Relaxed crystal structures

GeO2 (R32), relaxed in r2SCAN:
{"group": "R32", "cell": {"a": 9.162, "c": 16.46}, "sites": [["Ge", "18f", 0.1991, 0.0014, 0.0945], ["O", "18f", 0.1801, 0.1814, 0.1053], ["O", "9d", 0.2849, 0, 0], ["O", "9e", 0.3286, 0, 0.5]]}

GeO2 (P63mc), relaxed in r2SCAN:
{"group": "P6_3mc", "cell": {"a": 9.421, "c": 5.103}, "sites": [["Ge", "6c", 0.4422, 0.5578, 0.25], ["O", "6c", 0.2321, 0.7679, 0.3189], ["O", "6c", 0.4652, 0.5348, 0.9151]]}

GeO2 (I-4), relaxed in r2SCAN:
{"group": "I-4", "cell": {"a": 7.458, "c": 12.19}, "sites": [["Ge", "2a", 0, 0, 0], ["Ge", "8g", 0.2031, 0.9714, 0.2188], ["O", "8g", 0.1618, 0.8997, 0.0842], ["O", "4e", 0, 0, 0.2881], ["O", "8g", 0.324, 0.8152, 0.2932]]}

GeO2 (Cmc21), relaxed in r2SCAN:
{"group": "Cmc2_1", "cell": {"a": 9.504, "b": 15.752, "c": 4.987}, "sites": [["Ge", "4a", 0, 0.4405, 0.388], ["Ge", "8b", 0.162, 0.2786, 0.197], ["O", "4a", 0, 0.2287, 0.2521], ["O", "8b", 0.1521, 0.3845, 0.2999], ["O", "4a", 0, 0.4601, 0.7326], ["O", "8b", 0.2021, 0.2758, 0.8551]]}

GeO2 (I213), relaxed in r2SCAN:
{"group": "I2_13", "cell": {"a": 8.973}, "sites": [["Ge", "12b", 0.2244, 0, 0.25], ["O", "24c", 0.1268, 0.3364, 0.0996]]}
